Relaxed structures: Ta2BSe2

Sheets with different numbers of (0001) layers were taken from layered Ta2BSe2, stacked as in the bulk. Indices refer to the conventional cell of the ordered crystal (R-3m). Each sheet stands free in vacuum, and its atoms and in-plane lattice relaxed.

Ta2BSe2 (R-3m), relaxed in rVV10 (VASP):
{"group": "R-3m", "cell": {"a": 3.416, "c": 27.323}, "sites": [["B", "3a", 0, 0, 0], ["Se", "6c", 0, 0, 0.2236], ["Ta", "6c", 0, 0, 0.3784]]}

A sheet of Ta2BSe2 (R-3m), 1 layer, relaxed in r2SCAN+D3(BJ) (our DFT code):
5
Lattice="3.3692 0 0 -1.6846 2.9178 0 0 0 18.9833" pbc="T T F"
Se 0 1.945 6.542
Ta 1.685 0.973 8.268
B 0 0 9.492
Ta 0 1.945 10.715
Se 1.685 0.973 12.442

A sheet of Ta2BSe2 (R-3m), 1 layer, relaxed in rVV10 (VASP):
5
Lattice="3.4118 0 0 -1.7059 2.9547 0 0 0 18.9833" pbc="T T F"
Se 0 1.97 6.488
Ta 1.706 0.985 8.262
B 0 0 9.492
Ta 0 1.97 10.721
Se 1.706 0.985 12.495

A sheet of Ta2BSe2 (R-3m), 2 layers, relaxed in r2SCAN+D3(BJ) (our DFT code):
10
Lattice="3.3683 0 0 -1.6841 2.917 0 0 0 28.0709" pbc="T T F"
Se 0 1.945 6.584
Ta 1.684 0.972 8.311
B 0 0 9.534
Ta 0 1.945 10.76
Se 1.684 0.972 12.48
Se 0 0 15.591
Ta 0 1.945 17.311
B 1.684 0.972 18.537
Ta 0 0 19.759
Se 0 1.945 21.487

A sheet of Ta2BSe2 (R-3m), 2 layers, relaxed in rVV10 (VASP):
10
Lattice="3.4128 0 0 -1.7064 2.9556 0 0 0 28.0709" pbc="T T F"
Se 0 1.97 6.468
Ta 1.706 0.985 8.242
B 0 0 9.471
Ta 0 1.97 10.705
Se 1.706 0.985 12.473
Se 0 0 15.598
Ta 0 1.97 17.366
B 1.706 0.985 18.6
Ta 0 0 19.829
Se 0 1.97 21.603

A sheet of Ta2BSe2 (R-3m), 3 layers, relaxed in r2SCAN+D3(BJ) (our DFT code):
15
Lattice="3.368 0 0 -1.684 2.9168 0 0 0 37.1584" pbc="T T F"
Se 0 1.945 6.628
Ta 1.684 0.972 8.356
B 0 0 9.579
Ta 0 1.945 10.805
Se 1.684 0.972 12.525
Se 0 0 15.634
Ta 0 1.945 17.354
B 1.684 0.972 18.579
Ta 0 0 19.804
Se 0 1.945 21.525
Se 1.684 0.972 24.633
Ta 0 0 26.353
B 0 1.945 27.58
Ta 1.684 0.972 28.802
Se 0 0 30.53

A sheet of Ta2BSe2 (R-3m), 3 layers, relaxed in rVV10 (VASP):
15
Lattice="3.4133 0 0 -1.7067 2.956 0 0 0 37.1584" pbc="T T F"
Se 0 1.971 6.449
Ta 1.707 0.985 8.222
B 0 0 9.452
Ta 0 1.971 10.685
Se 1.707 0.985 12.453
Se 0 0 15.578
Ta 0 1.971 17.346
B 1.707 0.985 18.579
Ta 0 0 19.812
Se 0 1.971 21.58
Se 1.707 0.985 24.706
Ta 0 0 26.473
B 0 1.971 27.707
Ta 1.707 0.985 28.936
Se 0 0 30.71
